Relaxed structures from a DFT study of Ti on Si's site at the coherent twin boundary on (111) in Si (Fd-3m)

They can include metastable forms, forms that only their symmetry keeps from distorting, and reference structures, such as a clean host or a free molecule. Many lattices were held, and may come from another functional. Learned potentials proposed many of the starting structures, and made any amorphous part.

A periodic cell with the fault and a point defect at one site (287 Si and 1 Ti atoms), relaxed in r2SCAN:
288
Lattice="11.54 -6.6626 0 0 13.3252 0 0 0 37.7229" pbc="T T T"
Si 5.762 -3.327 2.325
Si 9.616 -3.33 2.331
Si 0 0.001 2.337
Si 3.848 0.001 2.332
Si 7.693 0 2.335
Si 1.925 3.333 2.332
Si 5.778 3.336 2.325
Si 9.616 3.331 2.331
Si 0 6.655 2.324
Si 3.846 6.663 2.335
Si 7.692 6.664 2.331
Si 1.923 9.994 2.331
Si 7.685 -4.436 3.101
Si 1.925 -1.111 3.119
Si 5.77 -1.109 3.119
Si 9.617 -1.111 3.119
Si 0 2.224 3.119
Si 3.856 2.227 3.101
Si 7.695 2.222 3.119
Si 1.923 5.552 3.119
Si 5.771 5.554 3.119
Si 9.615 5.552 3.118
Si 0 8.874 3.101
Si 3.845 8.884 3.119
Si 7.68 -4.434 5.45
Si 0 8.868 5.45
Si 1.928 -1.112 5.474
Si 5.77 -1.111 5.476
Si 9.616 -1.11 5.475
Si 0.001 2.226 5.474
Si 3.861 2.229 5.45
Si 7.693 2.221 5.475
Si 1.924 5.553 5.475
Si 5.77 5.552 5.475
Si 9.613 5.551 5.474
Si 3.847 8.883 5.475
Si 9.6 -5.541 6.227
Si 1.941 1.121 6.227
Si 0 11.085 6.227
Si 3.849 -2.222 6.263
Si 7.694 -2.221 6.26
Si 5.771 1.11 6.26
Si 9.617 1.11 6.26
Si 0 4.445 6.263
Si 3.847 4.442 6.26
Si 7.692 4.441 6.262
Si 1.923 7.773 6.26
Si 5.77 7.773 6.26
Si 9.503 -5.487 8.565
Si 3.849 -2.223 8.617
Si 7.682 -2.206 8.615
Si 5.788 1.112 8.616
Si 9.611 1.094 8.616
Si 2.039 1.177 8.565
Si 0 4.445 8.617
Si 7.69 4.44 8.616
Si 3.859 4.456 8.616
Si 1.931 7.756 8.615
Si 5.753 7.776 8.615
Si 0 10.974 8.565
Si 5.771 -3.332 9.408
Si 9.603 -3.302 9.41
Ti 0.001 0.001 9.428
Si 3.878 -0.002 9.41
Si 7.694 0 9.41
Si 5.769 3.33 9.408
Si 9.599 3.306 9.41
Si 1.938 3.36 9.41
Si 0 6.664 9.407
Si 3.847 6.663 9.41
Si 7.663 6.66 9.41
Si 1.941 9.967 9.41
Si 5.77 -3.333 11.782
Si 9.613 -3.329 11.785
Si 3.85 0.002 11.785
Si 7.693 0 11.784
Si 1.927 3.333 11.785
Si 5.771 3.33 11.782
Si 9.618 3.327 11.785
Si 0 6.663 11.782
Si 3.847 6.661 11.784
Si 7.691 6.665 11.785
Si 1.923 9.989 11.785
Si 0 0 11.924
Si 9.595 -5.539 12.601
Si 3.847 -2.222 12.569
Si 7.691 -2.221 12.575
Si 1.945 1.123 12.602
Si 5.771 1.111 12.575
Si 9.616 1.108 12.575
Si 0 4.442 12.569
Si 3.849 4.441 12.574
Si 7.693 4.441 12.569
Si 1.924 7.77 12.575
Si 5.768 7.773 12.575
Si 0.001 11.079 12.601
Si 9.602 -5.543 14.949
Si 3.847 -2.221 14.925
Si 7.691 -2.22 14.929
Si 1.938 1.119 14.95
Si 5.772 1.112 14.929
Si 9.618 1.108 14.929
Si 0 4.442 14.924
Si 3.85 4.442 14.929
Si 7.695 4.442 14.925
Si 1.923 7.77 14.929
Si 5.769 7.774 14.929
Si 0 11.087 14.949
Si 7.682 -4.435 15.727
Si 1.925 -1.111 15.713
Si 5.769 -1.11 15.712
Si 9.616 -1.112 15.711
Si 0 2.222 15.713
Si 3.858 2.227 15.727
Si 7.695 2.221 15.711
Si 1.924 5.55 15.711
Si 5.772 5.553 15.711
Si 9.616 5.552 15.712
Si 0.001 8.87 15.728
Si 3.845 8.883 15.711
Si 7.688 -4.438 18.078
Si 1.925 -1.111 18.067
Si 5.769 -1.11 18.067
Si 9.617 -1.112 18.067
Si 0 2.222 18.067
Si 3.853 2.224 18.078
Si 7.695 2.221 18.067
Si 1.924 5.551 18.067
Si 5.771 5.553 18.067
Si 9.616 5.551 18.067
Si 0 8.876 18.078
Si 3.846 8.884 18.067
Si 0 0 18.849
Si 5.765 -3.329 18.857
Si 9.616 -3.331 18.853
Si 3.847 0 18.853
Si 7.693 0 18.85
Si 1.924 3.331 18.853
Si 5.775 3.334 18.858
Si 9.617 3.331 18.854
Si 0 6.657 18.858
Si 3.847 6.662 18.85
Si 7.693 6.663 18.853
Si 1.923 9.993 18.853
Si 5.767 -3.33 21.211
Si 9.616 -3.331 21.207
Si 0 0 21.204
Si 3.847 0 21.208
Si 7.693 0 21.206
Si 1.924 3.331 21.207
Si 5.773 3.333 21.211
Si 9.616 3.331 21.208
Si 0 6.659 21.211
Si 3.847 6.663 21.205
Si 7.693 6.663 21.208
Si 1.923 9.993 21.208
Si 9.617 -5.553 21.99
Si 3.844 -2.22 21.994
Si 7.693 -2.221 21.991
Si 1.923 1.11 21.99
Si 5.77 1.111 21.991
Si 9.616 1.11 21.991
Si 0 4.439 21.994
Si 3.847 4.442 21.991
Si 7.695 4.443 21.994
Si 1.923 7.772 21.991
Si 5.769 7.773 21.991
Si 0 11.104 21.99
Si 9.616 -5.552 24.344
Si 3.846 -2.22 24.347
Si 7.692 -2.22 24.345
Si 1.923 1.111 24.344
Si 5.77 1.111 24.345
Si 9.616 1.11 24.345
Si 0 4.441 24.347
Si 3.847 4.442 24.345
Si 7.693 4.442 24.347
Si 1.923 7.773 24.345
Si 5.769 7.773 24.345
Si -0.001 11.104 24.344
Si 7.693 -4.442 25.128
Si 1.922 -1.11 25.128
Si 5.769 -1.11 25.129
Si 9.616 -1.111 25.129
Si -0.001 2.22 25.128
Si 3.846 2.221 25.128
Si 7.693 2.221 25.129
Si 1.923 5.552 25.129
Si 5.77 5.553 25.129
Si 9.617 5.553 25.129
Si -0.001 8.883 25.128
Si 3.846 8.884 25.129
Si 7.692 -4.441 27.48
Si 1.923 -1.11 27.48
Si 5.769 -1.11 27.481
Si 9.616 -1.11 27.481
Si -0.001 2.221 27.48
Si 3.847 2.222 27.48
Si 7.693 2.221 27.481
Si 1.923 5.553 27.481
Si 5.769 5.553 27.481
Si 9.616 5.553 27.481
Si -0.001 8.883 27.48
Si 3.846 8.884 27.481
Si 5.769 -3.331 28.268
Si 9.616 -3.331 28.267
Si -0.001 0 28.267
Si 3.846 0.001 28.267
Si 7.693 0 28.267
Si 1.923 3.331 28.267
Si 5.769 3.332 28.268
Si 9.616 3.332 28.267
Si -0.001 6.663 28.267
Si 3.846 6.663 28.267
Si 7.693 6.663 28.267
Si 1.922 9.994 28.267
Si 5.769 -3.331 30.641
Si 9.615 -3.331 30.64
Si -0.001 0 30.639
Si 3.845 0.001 30.64
Si 7.692 0 30.64
Si 1.923 3.331 30.64
Si 5.769 3.332 30.641
Si 9.616 3.332 30.64
Si -0.001 6.663 30.641
Si 3.846 6.663 30.64
Si 7.692 6.663 30.64
Si 1.922 9.994 30.64
Si 7.692 -4.441 31.428
Si 1.922 -1.11 31.426
Si 5.769 -1.109 31.427
Si 9.616 -1.11 31.427
Si -0.001 2.221 31.426
Si 3.846 2.222 31.428
Si 7.693 2.221 31.427
Si 1.923 5.552 31.427
Si 5.769 5.553 31.427
Si 9.616 5.553 31.426
Si -0.001 8.884 31.428
Si 3.846 8.884 31.427
Si 7.692 -4.441 33.78
Si 1.921 -1.109 33.778
Si 5.769 -1.109 33.779
Si 9.616 -1.11 33.779
Si -0.001 2.22 33.778
Si 3.846 2.222 33.78
Si 7.693 2.221 33.779
Si 1.923 5.552 33.779
Si 5.769 5.553 33.779
Si 9.617 5.553 33.778
Si -0.001 8.884 33.78
Si 3.845 8.884 33.779
Si 9.616 -5.552 34.563
Si 3.845 -2.219 34.559
Si 7.692 -2.22 34.563
Si 1.923 1.111 34.563
Si 5.77 1.111 34.563
Si 9.616 1.11 34.562
Si -0.001 4.441 34.559
Si 3.846 4.443 34.563
Si 7.694 4.443 34.559
Si 1.923 7.773 34.563
Si 5.769 7.774 34.563
Si -0.001 11.105 34.563
Si 9.617 -5.552 36.918
Si 3.844 -2.219 36.912
Si 7.692 -2.22 36.917
Si 1.923 1.111 36.918
Si 5.771 1.111 36.917
Si 9.616 1.11 36.917
Si 0 4.439 36.912
Si 3.847 4.443 36.917
Si 7.695 4.444 36.912
Si 1.923 7.773 36.917
Si 5.769 7.774 36.917
Si 0 11.106 36.918
Si 5.766 -3.328 37.695
Si 9.616 -3.33 37.7
Si 0 0.001 37.704
Si 3.847 0.001 37.7
Si 7.693 0.001 37.703
Si 1.923 3.332 37.7
Si 5.774 3.334 37.695
Si 9.616 3.332 37.7
Si 0 6.659 37.695
Si 3.846 6.663 37.703
Si 7.693 6.663 37.7
Si 1.923 9.995 37.7

A periodic cell with the fault and a point defect at one site (287 Si and 1 Ti atoms), relaxed in r2SCAN:
288
Lattice="11.54 -6.6626 0 0 13.3252 0 0 0 37.7229" pbc="T T T"
Si 5.769 -3.33 2.335
Si 9.608 -3.325 2.322
Si -0.001 0.001 2.336
Si 3.848 0 2.336
Si 7.693 0.002 2.335
Si 1.923 3.333 2.336
Si 5.779 3.337 2.322
Si 9.618 3.333 2.335
Si -0.001 6.663 2.335
Si 3.847 6.662 2.335
Si 7.694 6.664 2.335
Si 1.923 9.985 2.322
Si 7.693 -4.44 3.118
Si 11.528 -4.433 3.104
Si 5.771 -1.11 3.121
Si 9.615 -1.109 3.118
Si 3.859 2.229 3.104
Si 7.694 2.223 3.118
Si 1.923 5.554 3.122
Si 5.771 5.553 3.118
Si 9.616 5.553 3.122
Si 0.001 8.884 3.118
Si 3.846 8.883 3.118
Si 1.924 12.202 3.104
Si 7.693 -4.442 5.474
Si 11.525 -4.432 5.455
Si 5.773 -1.112 5.478
Si 9.616 -1.11 5.474
Si 3.862 2.23 5.455
Si 7.694 2.221 5.474
Si 1.924 5.556 5.478
Si 5.77 5.552 5.474
Si 9.615 5.551 5.478
Si 0 8.884 5.474
Si 3.847 8.884 5.474
Si 1.924 12.198 5.455
Si 1.924 1.111 6.152
Si 9.615 -5.553 6.26
Si 3.849 -2.222 6.26
Si 7.696 -2.222 6.263
Si 5.773 1.11 6.259
Si 9.617 1.111 6.257
Si 0 4.446 6.26
Si 3.847 4.445 6.26
Si 7.691 4.441 6.263
Si 11.538 4.441 6.26
Si 1.923 7.777 6.264
Si 5.77 7.773 6.257
Si 7.694 -2.221 8.618
Si 11.518 -2.189 8.615
Si 5.808 1.115 8.614
Si 9.617 1.111 8.609
Si 7.694 4.442 8.618
Si 11.525 4.407 8.614
Si 3.87 4.473 8.615
Si 1.924 7.774 8.618
Si 5.771 7.774 8.609
Si 9.579 7.777 8.614
Si 3.863 11.069 8.615
Ti 1.923 1.112 8.669
Si 9.615 -3.33 9.413
Si 7.716 -0.003 9.406
Si 11.531 0.022 9.406
Si 5.773 3.333 9.413
Si 9.604 3.314 9.406
Si 3.856 6.684 9.406
Si 7.671 6.66 9.406
Si 1.924 9.992 9.413
Si 5.784 9.975 9.407
Si 3.982 -0.077 9.459
Si 1.924 3.488 9.459
Si 11.406 6.585 9.459
Si 9.617 -3.331 11.787
Si 3.867 -0.011 11.81
Si 7.697 0 11.78
Si 5.772 3.331 11.787
Si 9.617 3.328 11.781
Si 1.925 3.355 11.809
Si -0.001 6.665 11.781
Si 3.85 6.665 11.781
Si 7.691 6.663 11.781
Si 11.522 6.652 11.81
Si 1.924 9.993 11.787
Si 5.772 9.991 11.781
Si 7.692 -2.22 12.572
Si 11.533 -2.214 12.584
Si 1.924 1.111 12.559
Si 5.781 1.113 12.583
Si 9.617 1.11 12.573
Si 3.856 4.449 12.583
Si 7.696 4.442 12.572
Si 11.539 4.432 12.584
Si 1.924 7.771 12.572
Si 5.771 7.772 12.574
Si 9.607 7.776 12.584
Si 3.849 11.094 12.584
Si 9.613 -5.55 14.934
Si 7.693 -2.22 14.927
Si 11.537 -2.218 14.934
Si 1.924 1.11 14.918
Si 5.776 1.112 14.934
Si 9.618 1.11 14.927
Si 3.852 4.445 14.934
Si 7.696 4.442 14.926
Si 1.924 7.771 14.927
Si 5.771 7.773 14.928
Si 0 11.099 14.934
Si 3.848 11.099 14.934
Si 7.691 -4.439 15.715
Si 1.924 -1.11 15.709
Si 5.77 -1.111 15.713
Si 9.614 -1.109 15.715
Si 0.001 2.22 15.709
Si 3.847 2.22 15.709
Si 7.698 2.223 15.715
Si 1.924 5.551 15.713
Si 5.775 5.554 15.715
Si 9.618 5.552 15.713
Si 0.001 8.879 15.715
Si 3.847 8.879 15.716
Si 7.692 -4.441 18.069
Si 1.924 -1.111 18.064
Si 5.771 -1.111 18.067
Si 9.616 -1.11 18.069
Si 0 2.22 18.064
Si 3.848 2.22 18.064
Si 7.696 2.221 18.069
Si 1.924 5.551 18.067
Si 5.773 5.552 18.069
Si 9.617 5.551 18.067
Si 0.001 8.881 18.069
Si 3.847 8.881 18.07
Si 0.001 0 18.849
Si 3.847 -0.001 18.849
Si 1.924 3.33 18.849
Si 5.769 -3.332 18.853
Si 9.617 -3.332 18.85
Si 7.693 0 18.853
Si 5.771 3.33 18.85
Si 9.619 3.331 18.853
Si 0 6.66 18.853
Si 3.848 6.66 18.853
Si 7.695 6.663 18.853
Si 1.924 9.993 18.851
Si 5.77 -3.332 21.207
Si 9.617 -3.332 21.205
Si 0 -0.001 21.204
Si 3.847 -0.001 21.204
Si 7.693 -0.001 21.207
Si 1.924 3.33 21.204
Si 5.77 3.33 21.205
Si 9.617 3.33 21.207
Si 0 6.661 21.207
Si 3.847 6.661 21.207
Si 7.694 6.662 21.207
Si 1.923 9.993 21.206
Si 9.617 -5.553 21.99
Si 3.846 -2.221 21.99
Si 7.693 -2.222 21.99
Si 1.923 1.109 21.988
Si 5.769 1.11 21.989
Si 9.617 1.109 21.991
Si 0 4.44 21.989
Si 3.847 4.44 21.989
Si 7.693 4.441 21.99
Si 1.923 7.772 21.99
Si 5.77 7.772 21.991
Si 0 11.104 21.99
Si 9.616 -5.553 24.344
Si 3.846 -2.221 24.344
Si 7.693 -2.221 24.344
Si 1.923 1.11 24.343
Si 5.77 1.11 24.344
Si 9.616 1.11 24.345
Si -0.001 4.441 24.344
Si 3.846 4.441 24.344
Si 7.693 4.441 24.344
Si 1.923 7.772 24.344
Si 5.77 7.772 24.345
Si 0 11.104 24.344
Si 7.693 -4.442 25.127
Si 1.923 -1.111 25.127
Si 5.769 -1.111 25.127
Si 9.616 -1.111 25.127
Si 0 2.22 25.127
Si 3.846 2.22 25.126
Si 7.693 2.22 25.127
Si 1.923 5.551 25.127
Si 5.769 5.551 25.127
Si 9.616 5.552 25.127
Si -0.001 8.883 25.128
Si 3.846 8.883 25.128
Si 7.692 -4.442 27.48
Si 1.922 -1.111 27.479
Si 5.769 -1.11 27.479
Si 9.616 -1.111 27.48
Si -0.001 2.221 27.479
Si 3.846 2.221 27.479
Si 7.693 2.221 27.48
Si 1.923 5.552 27.479
Si 5.769 5.552 27.48
Si 9.616 5.552 27.479
Si -0.001 8.883 27.48
Si 3.846 8.883 27.48
Si 5.769 -3.331 28.267
Si 9.616 -3.332 28.267
Si -0.001 0 28.266
Si 3.845 0 28.266
Si 7.692 0 28.266
Si 1.922 3.331 28.265
Si 5.769 3.331 28.267
Si 9.616 3.331 28.266
Si -0.001 6.662 28.267
Si 3.846 6.662 28.266
Si 7.692 6.663 28.267
Si 1.922 9.994 28.267
Si 5.768 -3.331 30.64
Si 9.615 -3.331 30.64
Si -0.001 0.001 30.639
Si 3.845 0.001 30.639
Si 7.692 0 30.64
Si 11.539 0 30.64
Si 1.922 3.331 30.639
Si 5.769 3.332 30.64
Si 9.616 3.332 30.64
Si 3.846 6.663 30.64
Si 7.692 6.663 30.64
Si 1.922 9.994 30.64
Si 7.692 -4.441 31.427
Si 1.922 -1.11 31.427
Si 5.768 -1.11 31.425
Si 9.615 -1.11 31.427
Si -0.001 2.221 31.426
Si 3.846 2.221 31.426
Si 7.693 2.221 31.427
Si 11.539 2.221 31.427
Si 1.922 5.552 31.425
Si 5.769 5.553 31.427
Si 9.616 5.553 31.425
Si 3.846 8.884 31.427
Si 7.692 -4.441 33.78
Si 1.922 -1.11 33.78
Si 5.768 -1.109 33.777
Si 9.615 -1.11 33.779
Si -0.001 2.221 33.779
Si 3.845 2.221 33.779
Si 7.693 2.222 33.78
Si 1.922 5.551 33.777
Si 5.769 5.553 33.78
Si 9.617 5.554 33.777
Si -0.001 8.884 33.78
Si 3.846 8.884 33.78
Si 9.616 -5.552 34.562
Si 3.846 -2.22 34.562
Si 7.691 -2.219 34.56
Si 1.922 1.111 34.564
Si 5.769 1.111 34.562
Si 9.616 1.111 34.564
Si -0.001 4.442 34.562
Si 3.846 4.442 34.562
Si 7.694 4.444 34.56
Si 1.922 7.771 34.56
Si 5.769 7.774 34.564
Si -0.001 11.105 34.562
Si 9.616 -5.551 36.917
Si 3.846 -2.22 36.917
Si 7.689 -2.218 36.914
Si 1.923 1.111 36.919
Si 5.77 1.111 36.916
Si 9.616 1.112 36.919
Si -0.001 4.443 36.916
Si 3.846 4.443 36.916
Si 7.696 4.445 36.913
Si 1.923 7.77 36.913
Si 5.769 7.774 36.919
Si -0.001 11.106 36.917
Si 5.769 -3.33 37.703
Si 9.612 -3.328 37.693
Si -0.001 0.001 37.703
Si 3.847 0.001 37.703
Si 7.692 0.001 37.702
Si 1.923 3.333 37.703
Si 5.774 3.335 37.693
Si 9.617 3.333 37.702
Si 0 6.663 37.702
Si 3.846 6.663 37.702
Si 7.693 6.664 37.703
Si 1.923 9.99 37.693

A periodic cell with the fault and a point defect at one site (287 Si and 1 Ti atoms), relaxed in r2SCAN:
288
Lattice="11.54 -6.6626 0 0 13.3252 0 0 0 37.7229" pbc="T T T"
Si 5.77 -3.332 2.335
Si 9.604 -3.324 2.31
Si 3.851 -0.003 2.334
Si 7.694 0 2.335
Si 1.923 3.335 2.334
Si 5.782 3.338 2.31
Si 9.616 3.331 2.335
Si 0 6.663 2.335
Si 3.847 6.663 2.335
Si 7.692 6.662 2.335
Si 11.536 6.66 2.334
Si 1.923 9.979 2.31
Si 7.694 -4.442 3.121
Si 11.524 -4.433 3.088
Si 5.773 -1.112 3.122
Si 9.617 -1.111 3.12
Si 3.863 2.23 3.088
Si 7.693 2.221 3.121
Si 1.923 5.554 3.122
Si 5.77 5.552 3.121
Si 9.614 5.551 3.122
Si 0 8.884 3.12
Si 3.847 8.884 3.121
Si 1.923 12.196 3.088
Si 11.42 -4.373 5.428
Si 3.967 2.29 5.428
Si 1.923 12.076 5.427
Si 5.773 -1.113 5.477
Si 9.605 -1.096 5.478
Si 7.712 2.224 5.478
Si 11.534 2.203 5.478
Si 9.613 5.55 5.477
Si 1.924 5.556 5.477
Si 5.782 5.567 5.478
Si 3.854 8.866 5.478
Si 7.675 8.887 5.479
Si 7.695 -2.221 6.267
Si 11.527 -2.19 6.268
Ti 1.924 1.11 6.257
Si 5.804 1.107 6.268
Si 9.617 1.11 6.268
Si 7.692 4.441 6.267
Si 11.52 4.415 6.268
Si 3.861 4.472 6.268
Si 1.924 7.774 6.267
Si 5.77 7.773 6.268
Si 9.584 7.769 6.268
Si 3.866 11.077 6.268
Si 9.615 -5.55 8.623
Si 7.693 -2.22 8.621
Si 11.538 -2.221 8.624
Si 5.773 1.112 8.624
Si 9.618 1.11 8.621
Si 3.85 4.442 8.624
Si 7.695 4.442 8.621
Si 1.924 7.771 8.621
Si 5.771 7.773 8.621
Si 0.001 11.101 8.623
Si 3.846 11.101 8.623
Si 1.924 1.11 8.756
Si 5.771 -3.332 9.412
Si 9.616 -3.331 9.412
Si 3.867 -0.012 9.437
Si 7.695 0.001 9.411
Si 5.772 3.332 9.412
Si 9.617 3.33 9.411
Si 1.924 3.353 9.437
Si 0 6.663 9.411
Si 3.849 6.663 9.411
Si 7.693 6.663 9.411
Si 11.522 6.651 9.437
Si 1.924 9.992 9.412
Si 5.772 -3.333 11.787
Si 9.618 -3.332 11.787
Si 3.858 -0.007 11.807
Si 7.696 -0.001 11.786
Si 1.924 3.343 11.808
Si 5.771 3.331 11.787
Si 9.616 3.329 11.786
Si 0 6.664 11.786
Si 3.848 6.664 11.786
Si 7.692 6.662 11.786
Si 11.53 6.656 11.808
Si 1.924 9.994 11.787
Si 7.695 -2.222 12.574
Si 11.536 -2.217 12.582
Si 1.924 1.11 12.573
Si 5.777 1.112 12.582
Si 9.617 1.11 12.575
Si 3.853 4.446 12.582
Si 7.693 4.441 12.574
Si 11.539 4.434 12.582
Si 1.924 7.773 12.574
Si 5.771 7.773 12.575
Si 9.61 7.775 12.582
Si 3.849 11.097 12.582
Si 9.615 -5.551 14.933
Si 7.694 -2.221 14.928
Si 11.538 -2.22 14.933
Si 1.924 1.11 14.927
Si 5.774 1.112 14.933
Si 9.618 1.11 14.929
Si 3.851 4.443 14.933
Si 7.695 4.442 14.928
Si 1.924 7.772 14.928
Si 5.771 7.773 14.929
Si 0.001 11.101 14.933
Si 3.847 11.101 14.933
Si 7.692 -4.441 15.715
Si 1.924 -1.111 15.712
Si 5.771 -1.111 15.713
Si 9.615 -1.11 15.715
Si 0.001 2.22 15.712
Si 3.848 2.22 15.712
Si 7.696 2.222 15.715
Si 1.924 5.552 15.712
Si 5.773 5.553 15.715
Si 9.617 5.552 15.712
Si 0.001 8.88 15.715
Si 3.847 8.881 15.715
Si 7.693 -4.441 18.069
Si 1.924 -1.111 18.066
Si 5.771 -1.111 18.067
Si 9.616 -1.11 18.068
Si 0.001 2.22 18.066
Si 3.847 2.221 18.066
Si 7.695 2.221 18.069
Si 1.924 5.552 18.067
Si 5.772 5.552 18.069
Si 9.617 5.552 18.067
Si 0.001 8.882 18.069
Si 3.847 8.882 18.069
Si 5.77 -3.331 18.852
Si 9.617 -3.332 18.851
Si 0.001 0 18.85
Si 3.847 0 18.85
Si 7.693 0 18.852
Si 1.924 3.331 18.85
Si 5.771 3.331 18.851
Si 9.618 3.331 18.852
Si 0 6.661 18.852
Si 3.847 6.661 18.852
Si 7.695 6.663 18.852
Si 1.924 9.993 18.851
Si 5.77 -3.331 21.206
Si 9.617 -3.332 21.205
Si 0 0 21.205
Si 3.847 0 21.205
Si 7.693 0 21.206
Si 1.923 3.331 21.204
Si 5.77 3.331 21.205
Si 9.617 3.331 21.206
Si 0 6.662 21.206
Si 3.847 6.662 21.206
Si 7.694 6.663 21.206
Si 1.923 9.993 21.205
Si 9.617 -5.552 21.989
Si 3.846 -2.221 21.989
Si 7.693 -2.221 21.989
Si 1.923 1.11 21.988
Si 5.77 1.11 21.989
Si 9.617 1.11 21.99
Si 0 4.441 21.989
Si 3.846 4.441 21.989
Si 7.694 4.441 21.989
Si 1.923 7.772 21.989
Si 5.77 7.773 21.99
Si 0 11.104 21.989
Si 9.616 -5.552 24.343
Si 3.846 -2.221 24.343
Si 7.693 -2.221 24.343
Si 1.923 1.11 24.342
Si 5.77 1.11 24.343
Si 9.616 1.11 24.344
Si -0.001 4.441 24.343
Si 3.846 4.441 24.343
Si 7.693 4.442 24.343
Si 1.923 7.773 24.343
Si 5.77 7.773 24.344
Si 0 11.104 24.343
Si 7.693 -4.442 25.126
Si 1.923 -1.111 25.126
Si 5.769 -1.111 25.126
Si 9.616 -1.111 25.126
Si -0.001 2.22 25.125
Si 3.846 2.22 25.126
Si 7.693 2.221 25.126
Si 1.923 5.552 25.126
Si 5.769 5.552 25.126
Si 9.616 5.552 25.126
Si 0 8.883 25.126
Si 3.846 8.883 25.127
Si 7.692 -4.442 27.479
Si 1.923 -1.111 27.478
Si 5.769 -1.11 27.479
Si 9.616 -1.111 27.478
Si -0.001 2.221 27.477
Si 3.846 2.221 27.478
Si 7.693 2.221 27.479
Si 1.923 5.552 27.478
Si 5.769 5.552 27.479
Si 9.616 5.552 27.478
Si -0.001 8.883 27.478
Si 3.846 8.883 27.479
Si 5.769 -3.332 28.265
Si 9.616 -3.332 28.265
Si 0 0 28.264
Si 3.845 0 28.264
Si 7.692 0 28.265
Si 1.922 3.33 28.264
Si 5.769 3.331 28.266
Si 9.616 3.331 28.265
Si -0.001 6.662 28.265
Si 3.846 6.662 28.265
Si 7.692 6.663 28.265
Si 1.922 9.994 28.266
Si 5.768 -3.331 30.638
Si 9.615 -3.331 30.639
Si 0 0.001 30.637
Si 3.844 0.001 30.637
Si 7.692 0 30.638
Si 11.538 -0.001 30.638
Si 1.922 3.33 30.637
Si 5.769 3.331 30.639
Si 9.616 3.331 30.638
Si 3.846 6.662 30.638
Si 7.692 6.663 30.638
Si 1.922 9.993 30.639
Si 7.692 -4.442 31.426
Si 11.539 -4.442 31.425
Si 1.922 -1.11 31.425
Si 5.768 -1.11 31.422
Si 9.615 -1.11 31.425
Si 3.846 2.221 31.425
Si 7.693 2.221 31.425
Si 1.922 5.551 31.422
Si 5.77 5.553 31.426
Si 9.617 5.553 31.422
Si -0.001 8.883 31.425
Si 3.846 8.883 31.426
Si 7.691 -4.442 33.778
Si 1.922 -1.11 33.778
Si 5.766 -1.109 33.773
Si 9.615 -1.11 33.778
Si -0.001 2.22 33.778
Si 3.845 2.22 33.778
Si 7.693 2.221 33.778
Si 1.922 5.549 33.773
Si 5.77 5.552 33.778
Si 9.618 5.553 33.773
Si -0.001 8.882 33.778
Si 3.846 8.882 33.778
Si 9.615 -5.552 34.56
Si 3.846 -2.221 34.56
Si 7.688 -2.219 34.556
Si 1.922 1.11 34.564
Si 5.769 1.11 34.56
Si 9.616 1.11 34.563
Si -0.001 4.442 34.56
Si 3.846 4.442 34.56
Si 7.697 4.444 34.556
Si 1.922 7.768 34.556
Si 5.769 7.773 34.563
Si -0.001 11.104 34.56
Si 9.615 -5.552 36.914
Si 3.847 -2.222 36.914
Si 7.686 -2.217 36.908
Si 11.539 -2.22 36.914
Si 1.923 1.11 36.919
Si 5.77 1.11 36.914
Si 9.616 1.11 36.918
Si 3.847 4.442 36.914
Si 7.7 4.446 36.908
Si 1.923 7.765 36.908
Si 5.769 7.773 36.918
Si -0.001 11.103 36.914
Si 5.769 -3.331 37.702
Si 9.608 -3.326 37.684
Si 3.848 -0.001 37.701
Si 7.692 0.001 37.702
Si 1.923 3.333 37.701
Si 5.778 3.336 37.684
Si 9.617 3.332 37.702
Si -0.001 6.661 37.702
Si 3.847 6.661 37.702
Si 7.694 6.663 37.702
Si 11.538 6.662 37.701
Si 1.923 9.984 37.684
